Relaxed point defects in BiLa3S6 (P21/m)

Each is one defect in a periodic cell, named by the atoms that it adds and removes. Nearby atoms may have rearranged, and its site needn't be the most stable one. Unless it was free, the lattice is the bulk crystal's, which may come from another functional.

S in place of one La atom (Bi8La23S49, charge -1), relaxed in r2SCAN:
80
Lattice="7.6629 -8.2231 0.0517 7.6629 8.2231 0.0517 0.0246 0 15.8059" pbc="T T T"
La 5.645 -5.147 0.784
La 5.604 -1.031 0.785
La 13.307 -1.036 0.833
La 5.599 3.074 0.784
S 8.633 -5.146 1.124
S 0.968 -1.035 1.068
S 8.639 -0.992 1.094
S 8.634 3.031 1.096
S 3.829 1.019 1.6
S 3.876 -3.106 1.761
S 11.533 -3.073 1.812
S 11.576 1.02 1.83
La 8.677 -3.034 3.244
La 8.675 5.083 3.24
La 1.344 1.023 3.326
La 8.585 1.022 3.353
S 6.521 -1.091 3.535
S 6.519 3.134 3.534
S 6.524 -5.118 3.55
S 14.179 -1.062 3.598
S 2.568 -1.266 4.538
S 10.338 -1.003 4.539
S 10.338 3.051 4.538
S 10.227 -4.911 4.593
La 4.896 -3.006 4.734
La 4.892 5.046 4.732
La 12.604 1.021 4.764
S 4.785 1.023 5.665
S 7.732 -7.205 6.223
S 7.71 -3.003 6.377
S 7.977 1.021 6.428
S 7.71 5.048 6.378
S 4.861 -5.133 6.895
S 12.521 -1.048 6.946
S 4.688 -0.665 6.89
S 4.689 2.705 6.89
Bi 9.339 -5.155 7.223
Bi 9.558 -1.055 7.19
Bi 1.675 -1.022 7.157
Bi 9.566 3.095 7.195
Bi 6.081 -3.119 8.699
Bi 6.294 1.023 8.719
Bi 13.465 1.021 8.656
Bi 6.084 5.164 8.699
S 10.586 -3.215 8.941
S 2.927 -2.974 8.89
S 2.633 1.023 9.019
S 10.592 1.02 9.025
S 7.511 -5.13 9.615
S 7.514 7.169 9.619
S 7.688 -1.086 9.699
S 7.683 3.129 9.697
La 2.78 -1.008 11.032
La 10.44 -5.173 11.088
La 10.468 -1.06 11.132
La 10.463 3.103 11.124
S 5.023 -3.098 11.342
S 5.049 1.019 11.293
S 5.021 5.131 11.344
S 12.679 1.023 11.413
S 1.122 1.017 12.305
S 8.844 1.02 12.349
S 8.824 -3.102 12.353
S 8.825 5.144 12.354
La 6.584 -5.147 12.645
La 6.579 -1.038 12.64
La 6.585 3.075 12.639
La 14.241 -1.036 12.694
S 3.781 -1.039 14.038
S 3.786 3.079 14.038
S 11.453 -1.048 14.113
S 11.456 3.086 14.107
S 6.721 -3.084 14.798
S 6.709 1.021 14.773
S 14.355 1.02 14.848
S 6.719 5.124 14.794
La 2.051 1.021 15.097
La 9.729 1.021 15.148
La 9.724 -3.099 15.152
La 9.724 5.133 15.155

S in place of one La atom (Bi8La23S49, charge -3), loosely relaxed in r2SCAN:
80
Lattice="7.6629 -8.2231 0.0517 7.6629 8.2231 0.0517 0.0246 0 15.8059" pbc="T T T"
La 5.64 -1.009 0.741
La 5.642 3.116 0.726
La 5.716 -5.151 0.774
La 13.309 -1.025 0.826
S 8.622 -4.999 1.011
S 8.583 7.068 1.02
S 8.644 -0.982 1.077
S 8.634 3.093 1.115
S 3.945 -3.148 1.595
S 3.989 1.098 1.633
S 11.533 -3.082 1.747
S 11.577 1.047 1.823
La 8.763 -3.12 3.21
La 8.689 5.21 3.243
La 8.741 1.039 3.305
S 6.535 -5.065 3.536
S 6.585 -1.005 3.548
S 6.489 3.062 3.545
S 14.081 -1.156 3.565
S 3.139 -1.31 3.715
S 10.333 3.104 4.547
S 10.338 -4.922 4.615
S 10.333 -0.99 4.554
La 4.669 1.013 4.603
S 1.913 -0.007 4.744
La 12.703 1.021 4.749
La 5.004 -3.15 4.837
La 4.887 5.135 4.816
S 7.772 1.037 6.317
S 7.786 5.173 6.301
S 7.731 -3.053 6.356
S 7.601 -7.081 6.553
S 4.698 -1.014 6.814
S 4.839 3.025 6.925
S 12.491 -0.99 6.966
S 12.447 3.056 6.991
Bi 9.416 -5.067 7.163
Bi 9.427 -0.979 7.247
Bi 9.416 3.136 7.231
Bi 1.685 -0.894 7.295
Bi 5.932 1.047 8.532
Bi 5.943 5.15 8.635
Bi 5.949 -3.078 8.679
Bi 13.601 1.071 8.713
S 10.526 -3.077 8.976
S 2.818 1.021 8.982
S 10.454 1.028 9.021
S 10.493 5.137 9.032
S 7.563 -1.035 9.603
S 7.54 3.078 9.596
S 7.515 -5.097 9.703
S 7.515 7.205 9.704
La 10.405 -5.138 11.117
La 2.75 -1.011 11.104
La 10.427 -1.01 11.091
La 10.427 3.089 11.1
S 4.991 1.038 11.31
S 4.98 5.148 11.324
S 4.984 -3.056 11.358
S 12.614 1.051 11.468
S 8.809 -3.056 12.316
S 8.811 1.038 12.342
S 8.799 5.128 12.332
S 1.141 1.046 12.357
La 6.56 -5.127 12.63
La 6.568 -0.999 12.59
La 6.546 3.085 12.583
La 14.222 -1.007 12.671
S 3.752 3.066 14.031
S 3.763 -0.978 14.056
S 11.454 -0.997 14.1
S 11.457 3.081 14.096
S 6.693 -3.028 14.724
S 6.727 1.051 14.745
S 6.67 5.123 14.711
S 14.362 1.025 14.845
La 9.715 -3.063 15.099
La 9.726 1.049 15.141
La 9.72 5.15 15.112
La 2.002 1.037 15.267

S in place of one La atom (Bi8La23S49, charge -5), relaxed in r2SCAN:
80
Lattice="7.6629 -8.2231 0.0517 7.6629 8.2231 0.0517 0.0246 0 15.8059" pbc="T T T"
La 5.689 -5.171 0.763
La 5.593 -1.031 0.752
La 13.348 -1 0.816
La 5.591 3.085 0.754
S 8.665 -5.113 1.112
S 1.001 -1.062 1.059
S 8.614 -0.957 1.065
S 8.617 3.008 1.064
S 3.9 -3.161 1.645
S 3.851 1.023 1.61
S 11.562 -3.011 1.699
S 11.59 1.027 1.773
La 8.629 -2.941 3.205
La 8.627 4.996 3.204
La 8.533 1.026 3.384
S 6.575 -5.174 3.535
S 6.451 -1.07 3.497
La 1.514 1.029 3.487
S 6.453 3.125 3.497
S 14.239 -0.998 3.587
S 10.297 -4.654 4.432
S 2.635 -1.513 4.375
S 10.292 -0.94 4.526
S 10.291 2.993 4.524
La 4.932 -3.114 4.772
La 12.588 1.024 4.824
La 4.934 5.165 4.775
S 3.361 1.027 5.656
S 7.731 -7.197 6.339
S 7.747 1.027 6.349
S 7.751 -3.081 6.354
S 7.756 5.132 6.357
S 4.844 -5.161 6.875
S 12.513 -1.012 6.927
Bi 9.791 -5.316 7.025
S 4.905 -1.299 7.011
Bi 2.14 -0.859 6.973
S 4.903 3.352 7.016
Bi 9.343 -1.058 7.3
Bi 9.354 3.101 7.295
Bi 5.961 1.032 8.446
Bi 5.974 -3.169 8.518
Bi 5.989 5.22 8.515
Bi 13.909 1.024 8.757
S 2.899 1.023 9.013
S 10.507 1.026 9.036
S 10.513 -2.974 9.073
S 10.519 5.025 9.074
S 7.544 -0.994 9.567
S 7.549 3.046 9.571
S 7.677 -5.208 9.786
S 7.68 7.26 9.789
La 2.784 -1.045 11.028
La 10.447 -5.125 11.075
La 10.477 -1.007 11.091
La 10.478 3.055 11.094
S 5.035 1.024 11.333
S 5.021 -3.075 11.397
S 12.695 1.025 11.43
S 5.019 5.124 11.396
S 8.835 -3.05 12.361
S 1.215 1.028 12.353
S 8.822 1.025 12.363
S 8.834 5.1 12.357
La 6.614 -5.133 12.577
La 6.578 -1.027 12.584
La 14.277 -1.041 12.627
La 6.575 3.076 12.582
S 3.783 -1.039 14.063
S 11.476 -1.021 14.127
S 3.778 3.091 14.066
S 11.472 3.067 14.127
S 6.734 -7.199 14.768
S 6.734 -3.076 14.789
S 6.692 1.026 14.756
S 6.733 5.126 14.786
La 9.736 -3.07 15.146
La 2.046 1.023 15.134
La 9.738 1.021 15.137
La 9.737 5.122 15.142

S in place of one La atom (Bi8La23S49, charge -2, atomic moments summing to 0.7 μB), loosely relaxed in r2SCAN:
80
Lattice="7.6629 -8.2231 0.0517 7.6629 8.2231 0.0517 0.0246 0 15.8059" pbc="T T T"
La 5.67 -1.015 0.73
La 5.626 3.1 0.723
La 5.707 -5.147 0.779
La 13.304 -1.026 0.837
S 8.622 -5.008 1.015
S 8.582 7.06 1.024
S 8.659 -0.987 1.077
S 8.628 3.084 1.107
S 3.931 -3.116 1.639
S 3.989 1.05 1.671
S 11.535 -3.089 1.759
S 11.57 1.051 1.829
La 8.764 -3.13 3.205
La 8.648 5.171 3.216
La 8.752 1.038 3.294
S 6.535 -5.059 3.54
S 6.583 -1.004 3.545
S 6.492 3.068 3.541
S 14.09 -1.156 3.577
S 3.07 -1.222 3.716
S 10.334 -0.999 4.546
S 10.326 3.131 4.538
S 10.338 -4.956 4.605
La 4.733 1.037 4.657
La 5.004 -3.135 4.805
S 1.906 0.061 4.76
La 12.707 1.031 4.751
La 4.876 5.138 4.808
S 7.775 1.046 6.309
S 7.781 5.173 6.286
S 7.747 -3.048 6.353
S 7.593 -7.085 6.543
S 4.706 -1.016 6.794
S 4.841 3.037 6.943
S 12.481 -0.984 6.965
S 12.443 3.079 6.984
Bi 9.39 -5.076 7.157
Bi 9.462 -0.979 7.241
Bi 9.39 3.129 7.205
Bi 1.667 -0.945 7.411
Bi 5.954 1.034 8.55
Bi 5.914 5.133 8.625
Bi 5.98 -3.073 8.659
Bi 13.58 1.087 8.69
S 10.525 -3.076 8.973
S 2.82 0.982 8.982
S 10.456 1.043 9.016
S 10.475 5.203 9.025
S 7.575 -1.035 9.605
S 7.542 3.083 9.59
S 7.525 -5.094 9.687
S 7.535 7.211 9.656
La 10.397 -5.137 11.119
La 2.773 -1.013 11.14
La 10.434 -1.006 11.094
La 10.419 3.092 11.099
S 4.985 -3.077 11.34
S 4.991 1.047 11.306
S 4.991 5.151 11.318
S 12.627 1.04 11.453
S 8.812 -3.057 12.315
S 8.812 1.039 12.336
S 8.792 5.134 12.332
S 1.139 1.04 12.362
La 6.562 -5.135 12.631
La 6.568 -1.008 12.578
La 6.557 3.086 12.589
La 14.223 -1.011 12.686
S 3.76 3.055 14.035
S 3.767 -0.983 14.064
S 11.46 -1.005 14.103
S 11.465 3.082 14.095
S 6.692 -3.039 14.721
S 6.727 1.04 14.74
S 6.664 5.118 14.722
S 14.356 1.02 14.853
La 9.715 -3.077 15.096
La 9.73 1.048 15.129
La 9.719 5.141 15.108
La 1.993 1.032 15.268

S in place of one La atom (Bi8La23S49, charge -4, atomic moments summing to 0.7 μB), relaxed in r2SCAN:
80
Lattice="7.6629 -8.2231 0.0517 7.6629 8.2231 0.0517 0.0246 0 15.8059" pbc="T T T"
La 5.679 -5.156 0.757
La 5.599 -1.013 0.765
La 13.343 -0.994 0.816
La 5.608 3.099 0.758
S 8.659 -5.104 1.106
S 0.999 -1.041 1.065
S 8.623 -0.945 1.064
S 8.634 3.043 1.077
S 3.849 1.046 1.6
S 3.902 -3.137 1.684
S 11.558 -3.014 1.725
S 11.589 1.039 1.787
La 8.66 -2.936 3.199
La 8.681 5.06 3.243
La 8.564 1.05 3.368
La 1.426 1.082 3.4
S 6.579 -5.172 3.535
S 6.486 -1.076 3.513
S 6.508 3.171 3.493
S 14.239 -0.988 3.592
S 2.706 -1.363 4.426
S 10.279 -4.683 4.489
S 10.302 -0.93 4.532
S 10.312 3.036 4.536
La 4.966 -3.107 4.796
La 12.588 1.025 4.827
La 4.94 5.147 4.767
S 3.354 0.9 5.464
S 7.776 1.019 6.345
S 7.741 -7.206 6.354
S 7.778 -3.119 6.386
S 7.774 5.143 6.359
S 4.85 -5.17 6.89
S 12.508 -1.033 6.934
S 4.906 -1.295 7.038
S 4.869 3.244 6.967
Bi 9.659 -5.246 7.072
Bi 2.069 -0.88 7.11
Bi 9.387 -1.033 7.291
Bi 9.363 3.095 7.281
Bi 5.97 1.012 8.453
Bi 5.966 5.153 8.521
Bi 5.979 -3.159 8.567
Bi 13.854 1.007 8.736
S 10.501 -3.061 9.031
S 2.91 0.991 8.987
S 10.514 1.007 9.027
S 10.505 5.06 9.064
S 7.567 -1.017 9.585
S 7.557 3.039 9.573
S 7.681 -5.236 9.749
S 7.657 7.217 9.727
La 10.44 -5.15 11.088
La 2.792 -1.057 11.054
La 10.458 -1.029 11.081
La 10.465 3.055 11.09
S 5.033 1.021 11.323
S 5.021 -3.083 11.395
S 12.683 1.022 11.423
S 5.009 5.123 11.366
S 1.196 1.003 12.335
S 8.83 -3.069 12.355
S 8.829 1.02 12.359
S 8.829 5.096 12.362
La 6.607 -5.142 12.58
La 6.581 -1.023 12.595
La 14.261 -1.043 12.622
La 6.572 3.075 12.584
S 3.784 -1.036 14.061
S 11.469 -1.017 14.122
S 3.778 3.099 14.053
S 11.473 3.083 14.126
S 6.731 -7.194 14.767
S 6.732 -3.065 14.789
S 6.701 1.042 14.76
S 6.725 5.14 14.78
La 9.735 -3.062 15.139
La 2.054 1.032 15.118
La 9.74 1.04 15.139
La 9.731 5.132 15.149

S in place of one Bi atom (Bi7La24S49, charge +1), relaxed in r2SCAN:
80
Lattice="7.6629 -8.2231 0.0517 7.6629 8.2231 0.0517 0.0246 0 15.8059" pbc="T T T"
La 5.628 -5.14 0.733
La 5.587 -1.015 0.786
La 13.292 -1.02 0.784
La 5.587 3.077 0.785
S 8.617 -5.114 1.109
S 8.622 -1.05 1.099
S 8.623 3.108 1.099
S 8.617 7.172 1.111
S 3.879 -3.092 1.791
S 11.544 -3.068 1.841
S 3.857 1.028 1.789
S 11.55 1.029 1.828
La 8.769 1.03 3.126
La 1.086 1.033 3.193
La 8.748 -3.08 3.305
La 8.745 5.142 3.308
S 6.513 -5.132 3.538
S 14.176 -1.028 3.591
S 6.546 -0.935 3.604
S 6.547 2.994 3.601
S 2.627 -0.99 4.499
S 10.286 -5.168 4.554
S 10.3 -0.947 4.563
S 10.298 3.008 4.561
La 4.858 -3.041 4.706
La 4.86 5.096 4.704
La 12.592 1.031 4.809
La 4.857 1.032 4.934
S 7.73 -7.195 6.294
S 7.786 -3.037 6.322
S 7.786 5.098 6.321
S 7.574 1.028 6.756
S 4.812 -5.036 6.87
S 4.718 -1.155 6.874
S 12.478 -1.128 6.92
S 4.719 3.215 6.875
Bi 1.689 -0.993 7.211
Bi 9.348 -5.175 7.267
Bi 9.613 -1.096 7.294
Bi 9.61 3.155 7.292
Bi 5.769 -3.057 8.442
Bi 5.766 5.116 8.448
S 6.817 1.03 8.708
Bi 13.773 1.03 8.836
S 2.793 1.028 8.9
S 10.5 -3.002 9.03
S 10.623 1.028 8.995
S 10.496 5.06 9.029
S 7.577 -5.115 9.61
S 7.621 -0.723 9.559
S 7.624 2.781 9.562
S 7.575 7.173 9.608
La 2.804 -0.969 11.03
La 10.469 -5.197 11.081
La 10.511 -1.006 11.186
La 10.512 3.063 11.185
S 5.019 -3.041 11.325
S 5.019 5.096 11.327
S 4.989 1.026 11.375
S 12.737 1.028 11.424
S 8.798 -3.034 12.289
S 1.164 1.029 12.313
S 8.798 5.089 12.288
S 8.82 1.028 12.382
La 6.612 -5.093 12.606
La 14.278 -1.073 12.655
La 6.511 -0.982 12.659
La 6.51 3.039 12.658
S 3.774 -1.043 14.113
S 11.454 -1.031 14.111
S 3.77 3.1 14.114
S 11.451 3.085 14.113
S 6.694 -3.068 14.786
S 6.706 1.03 14.837
S 14.375 1.031 14.828
S 6.693 5.126 14.785
La 9.69 -3.083 15.115
La 2.053 1.027 15.102
La 9.729 1.026 15.132
La 9.691 5.14 15.115

S in place of one Bi atom (Bi7La24S49, charge +2, atomic moments summing to 0.6 μB), loosely relaxed in r2SCAN:
80
Lattice="7.6629 -8.2231 0.0517 7.6629 8.2231 0.0517 0.0246 0 15.8059" pbc="T T T"
La 5.625 -5.131 0.735
La 5.59 -1.019 0.784
La 13.285 -1.03 0.789
La 5.59 3.081 0.785
S 8.619 -5.112 1.103
S 8.617 -1.038 1.094
S 8.62 3.097 1.094
S 8.617 7.169 1.104
S 3.876 -3.088 1.796
S 11.538 -3.075 1.847
S 3.868 1.029 1.801
S 11.553 1.031 1.824
La 8.786 1.029 3.129
La 1.089 1.031 3.178
La 8.748 -3.073 3.282
La 8.748 5.137 3.284
S 6.52 -5.134 3.536
S 14.183 -1.028 3.589
S 6.552 -0.941 3.606
S 6.555 3.001 3.605
S 10.296 -5.157 4.542
S 2.636 -1.002 4.49
S 10.312 -0.956 4.562
S 10.31 3.017 4.561
La 4.867 -3.048 4.704
La 4.868 5.105 4.703
La 12.59 1.031 4.792
La 4.872 1.032 4.915
S 7.75 -7.194 6.284
S 7.795 -3.03 6.306
S 7.796 5.091 6.306
S 7.604 1.028 6.749
S 4.83 -5.046 6.876
S 4.712 -1.149 6.894
S 12.496 -1.117 6.927
S 4.712 3.21 6.893
Bi 1.654 -1.08 7.125
Bi 9.309 -5.083 7.176
Bi 9.664 -1.073 7.301
Bi 9.658 3.134 7.3
Bi 5.739 -3.047 8.468
Bi 5.742 5.107 8.468
S 6.85 1.03 8.694
Bi 13.79 1.03 8.833
S 10.518 -2.995 9.036
S 2.735 1.024 9.022
S 10.63 1.028 8.985
S 10.514 5.053 9.036
S 7.637 -5.149 9.608
S 7.625 -0.725 9.561
S 7.628 2.784 9.565
S 7.636 7.208 9.609
La 2.782 -1.026 11.121
La 10.447 -5.14 11.169
La 10.503 -0.995 11.196
La 10.505 3.051 11.197
S 5.024 -3.062 11.329
S 4.921 1.027 11.275
S 5.025 5.117 11.329
S 12.735 1.027 11.416
S 8.771 -3.005 12.299
S 1.149 1.028 12.334
S 8.769 5.058 12.299
S 8.803 1.028 12.377
La 6.598 -5.106 12.632
La 6.503 -0.985 12.648
La 6.5 3.04 12.648
La 14.264 -1.062 12.682
S 3.76 -1.039 14.094
S 11.453 -1.024 14.108
S 3.756 3.096 14.096
S 11.45 3.08 14.11
S 6.689 -3.06 14.783
S 6.679 1.03 14.813
S 14.363 1.029 14.842
S 6.689 5.119 14.783
La 9.688 -3.072 15.12
La 2.041 1.026 15.11
La 9.72 1.026 15.123
La 9.691 5.131 15.12

La in place of one S atom (Bi8La25S47, charge +1), relaxed in r2SCAN:
80
Lattice="7.6629 -8.2231 0.0517 7.6629 8.2231 0.0517 0.0246 0 15.8059" pbc="T T T"
La 5.618 -5.127 0.758
La 5.618 -1.032 0.785
La 13.28 -1.039 0.81
La 5.617 3.09 0.787
S 8.622 -5.148 1.116
S 0.96 -1.02 1.065
S 8.624 -1.013 1.141
S 8.623 3.069 1.141
S 3.873 1.027 1.663
S 3.866 -3.092 1.758
S 11.528 -3.075 1.807
S 11.556 1.028 1.819
La 1.061 1.029 3.232
La 8.74 -3.101 3.285
La 8.749 1.03 3.275
La 8.736 5.157 3.287
S 6.5 -5.066 3.525
S 14.163 -1.099 3.577
S 6.535 -1.008 3.558
S 6.534 3.062 3.558
S 2.783 -0.958 4.321
S 10.447 -5.207 4.373
S 10.344 -1.031 4.516
S 10.346 3.091 4.514
La 4.892 -3.04 4.815
La 4.899 1.026 4.777
La 12.587 1.027 4.767
La 4.892 5.094 4.812
S 7.552 -7.193 6.011
S 7.64 -3.015 6.295
S 7.911 1.026 6.298
S 7.641 5.067 6.292
Bi 2.404 -1.813 6.924
Bi 10.07 -4.36 6.98
S 12.431 -0.991 6.995
S 4.963 -0.905 7.007
S 4.966 2.963 7.005
S 12.43 3.042 6.994
Bi 9.492 -1.133 7.114
Bi 9.495 3.184 7.114
La 1.115 1.028 8.212
Bi 6.348 1.027 8.645
Bi 6.136 -3.114 8.727
Bi 12.968 1.025 8.668
Bi 6.135 5.169 8.729
S 10.408 1.026 9.073
S 10.632 -2.992 9.265
S 10.63 5.04 9.263
S 7.683 -1.082 9.718
S 7.682 3.136 9.719
S 7.629 -5.126 9.811
S 7.631 7.182 9.81
S 4.81 1.026 11.056
La 10.479 -4.95 11.332
La 2.817 -1.222 11.277
La 10.473 -1.003 11.263
La 10.469 3.056 11.263
S 5.098 -3.109 11.436
S 5.099 5.159 11.435
S 12.644 1.027 11.473
S 1.225 1.025 12.197
S 8.765 1.025 12.388
S 8.809 -3.009 12.472
S 8.81 5.063 12.473
La 6.56 -1.013 12.637
La 6.564 3.065 12.638
La 6.62 -5.145 12.666
La 14.283 -1.025 12.715
S 3.787 -1.049 14.072
S 3.79 3.105 14.072
S 11.457 -1.013 14.18
S 11.459 3.066 14.179
S 6.761 -7.196 14.775
S 6.7 -3.06 14.821
S 6.661 1.028 14.781
S 6.701 5.117 14.82
La 2.074 1.028 15.09
La 9.71 -3.068 15.217
La 9.701 1.028 15.172
La 9.712 5.119 15.219

La in place of one S atom (Bi8La25S47, charge +3), loosely relaxed in r2SCAN:
80
Lattice="7.6629 -8.2231 0.0517 7.6629 8.2231 0.0517 0.0246 0 15.8059" pbc="T T T"
La 5.55 3.144 0.715
La 5.51 -5.046 0.762
La 5.544 -0.955 0.782
La 13.246 -0.974 0.801
S 8.537 -5.034 1.116
S 8.555 -0.952 1.15
S 8.6 3.139 1.107
S 8.558 7.244 1.101
S 3.789 -2.997 1.821
S 3.785 1.102 1.767
S 11.523 -3.012 1.851
S 11.515 1.053 1.867
La 8.7 -7.086 3.153
La 8.755 5.146 3.23
La 8.641 -3.015 3.292
La 8.66 1.053 3.262
S 6.371 -4.991 3.53
S 6.43 3.027 3.458
S 6.394 -1.018 3.588
S 14.238 -0.961 3.705
S 10.216 -5.097 4.568
S 10.268 -0.992 4.608
S 2.505 -0.895 4.587
La 12.466 1.036 4.709
La 4.751 1.073 4.727
S 10.341 3.06 4.669
La 4.829 5.105 4.727
La 4.77 -3.007 4.902
S 7.502 4.778 6.018
S 7.576 0.939 6.229
S 7.15 -6.464 6.304
S 7.694 -3.053 6.326
La 7.991 7.395 6.621
S 12.685 -1.003 6.906
S 4.672 3.084 6.918
S 5.006 -0.951 6.992
Bi 9.22 -1.004 7.208
Bi 9.074 2.934 7.161
Bi 9.451 -5.078 7.283
S 4.037 -4.306 7.885
Bi 2.952 -1.874 8.228
Bi 5.79 1.164 8.735
Bi 5.663 5.172 8.722
Bi 6.301 -2.991 8.897
S 2.757 1.026 8.939
S 10.472 0.992 8.912
Bi 13.449 1.155 8.857
S 10.441 -3.041 8.977
S 7.551 3.232 9.587
S 7.39 7.301 9.554
S 7.63 -0.793 9.718
S 7.58 -5.148 9.767
La 10.413 3.126 10.981
La 10.352 -0.939 11.124
La 10.357 -5.056 11.172
S 4.924 -2.976 11.301
La 2.793 -0.806 11.338
S 4.978 1.167 11.383
S 4.912 5.212 11.368
S 12.555 1.12 11.458
S 8.806 5.239 12.238
S 8.703 -7.086 12.404
S 8.743 -2.989 12.378
S 8.809 1.171 12.352
La 6.586 3.187 12.636
La 6.486 -5.03 12.701
La 6.57 -0.93 12.666
La 14.177 -0.945 12.698
S 11.42 -0.967 14.143
S 3.747 -0.921 14.109
S 3.717 3.163 14.073
S 11.391 3.173 14.108
S 6.641 -2.98 14.809
S 6.677 1.094 14.779
S 6.696 5.21 14.751
S 14.294 1.107 14.871
La 1.977 1.12 15.118
La 9.689 1.099 15.144
La 9.675 5.208 15.12
La 9.67 -2.995 15.166

La in place of one S atom (Bi8La25S47, charge +5), loosely relaxed in r2SCAN:
80
Lattice="7.6629 -8.2231 0.0517 7.6629 8.2231 0.0517 0.0246 0 15.8059" pbc="T T T"
La 5.639 -5.143 0.731
La 5.631 -1.029 0.755
La 13.295 -1.007 0.801
La 5.631 3.099 0.765
S 8.679 -5.119 1.026
S 1.002 -1.037 0.995
S 8.645 -1.024 1.109
S 8.646 3.094 1.118
S 3.922 -3.108 1.821
S 3.903 1.034 1.755
S 11.526 1.044 1.826
S 11.588 -3.046 1.872
La 1.202 1.039 2.966
La 8.832 -3.071 3.208
La 8.768 1.04 3.232
La 8.817 5.152 3.243
S 6.648 -5.21 3.525
S 6.569 -1.039 3.524
S 6.563 3.103 3.536
S 14.303 -0.93 3.612
S 10.392 -5.151 4.508
S 2.727 -0.977 4.472
La 4.999 -3.135 4.649
S 10.383 -1.029 4.629
La 12.497 1.041 4.644
La 4.922 1.029 4.686
S 10.371 3.118 4.664
La 4.995 5.181 4.688
S 7.836 -3.086 6.226
S 7.591 1.013 6.177
S 7.766 5.193 6.231
S 5.534 -5.422 6.8
S 4.99 -1.165 6.856
S 13.074 -0.743 6.916
S 4.904 3.175 6.874
Bi 9.126 -1.014 7.078
Bi 9.056 3.128 7.103
Bi 9.974 -4.772 7.182
Bi 2.436 -1.412 7.168
La 7.773 -7.273 7.877
Bi 6.093 -3.215 8.749
Bi 6.015 5.24 8.746
S 2.777 0.954 8.759
Bi 5.964 1.028 8.797
Bi 12.502 1.078 8.81
S 10.623 -2.899 8.873
S 10.674 4.852 8.856
S 10.056 1.052 9.079
S 7.538 -1.024 9.603
S 7.506 3.084 9.611
S 7.633 -5.2 9.745
S 7.6 7.179 9.777
La 10.37 -5.115 11.119
La 2.699 -1.067 11.081
S 4.965 -3.102 11.287
La 10.337 -1.026 11.276
S 4.904 1.024 11.283
La 10.353 3.086 11.295
S 4.936 5.161 11.297
S 12.452 1.022 11.546
S 8.748 -3.091 12.333
S 1.127 1.019 12.252
S 8.741 5.13 12.35
S 8.691 1.031 12.374
La 6.536 -5.151 12.64
La 6.489 -1.036 12.66
La 14.193 -1.023 12.7
La 6.473 3.092 12.664
S 3.769 -1.055 13.981
S 3.759 3.11 13.982
S 11.43 -1.023 14.128
S 11.426 3.093 14.133
S 6.68 -3.077 14.774
S 6.647 1.036 14.797
S 14.369 1.031 14.821
S 6.67 5.145 14.784
La 2.075 1.023 14.98
La 9.701 -3.062 15.099
La 9.677 1.025 15.143
La 9.694 5.139 15.12

La in place of one S atom (Bi8La25S47, charge +2, atomic moments summing to 0.6 μB), loosely relaxed in r2SCAN:
80
Lattice="7.6629 -8.2231 0.0517 7.6629 8.2231 0.0517 0.0246 0 15.8059" pbc="T T T"
La 5.63 -5.139 0.766
La 5.626 -1.035 0.79
La 13.298 -1.041 0.809
La 5.626 3.086 0.787
S 8.632 -5.151 1.116
S 0.983 -1.026 1.054
S 8.635 -1.014 1.14
S 8.637 3.062 1.129
S 3.876 1.015 1.696
S 3.887 -3.102 1.77
S 11.545 -3.076 1.813
S 11.569 1.019 1.83
La 1.087 1.011 3.225
La 8.758 -3.107 3.281
La 8.776 1.031 3.267
La 8.756 5.131 3.259
S 6.533 -5.1 3.538
S 14.192 -1.11 3.576
S 6.548 -1.012 3.561
S 6.554 3.059 3.555
S 10.462 -5.212 4.376
S 2.789 -1.03 4.364
S 10.363 -1.031 4.516
S 10.366 3.094 4.546
La 4.938 -3.064 4.782
La 4.923 1.028 4.772
La 12.631 1.005 4.777
La 4.902 5.096 4.777
S 7.653 -7.283 6.051
S 7.631 -3.027 6.284
S 7.87 0.99 6.282
S 7.725 5.048 6.287
Bi 10.106 -4.37 6.976
Bi 2.212 -1.598 6.973
S 12.453 -1.017 7.003
S 4.87 -0.915 7.01
S 5.003 3.011 6.979
S 12.454 3.042 6.986
Bi 9.48 -1.187 7.088
Bi 9.409 3.069 7.128
La 8.664 -7.037 8.438
Bi 6.029 -3.066 8.708
Bi 6.312 1 8.682
Bi 12.928 1.018 8.658
Bi 6.074 5.158 8.755
S 2.962 -3.158 9.085
S 10.395 1.017 9.068
S 10.66 -2.996 9.277
S 7.659 -1.076 9.713
S 7.681 3.108 9.691
S 7.674 7.15 9.786
S 7.577 -4.991 9.863
S 4.801 1.037 11.06
La 10.457 3.064 11.241
La 2.798 -1.208 11.256
La 10.469 -1 11.281
La 10.485 -4.929 11.374
S 5.038 -3.094 11.41
S 5.123 5.158 11.432
S 12.632 1.027 11.461
S 1.216 1.046 12.158
S 8.767 1.032 12.385
S 8.814 5.065 12.449
S 8.799 -2.988 12.483
La 6.544 -1.008 12.637
La 6.596 -5.13 12.673
La 14.289 -1.013 12.709
La 6.581 3.061 12.652
S 3.78 -1.041 14.058
S 3.803 3.11 14.075
S 11.472 -1.016 14.178
S 11.474 3.062 14.164
S 6.774 -7.198 14.766
S 6.69 -3.06 14.818
S 6.663 1.022 14.782
S 6.717 5.116 14.812
La 2.078 1.032 15.087
La 9.714 -3.067 15.221
La 9.714 1.029 15.163
La 9.729 5.11 15.2
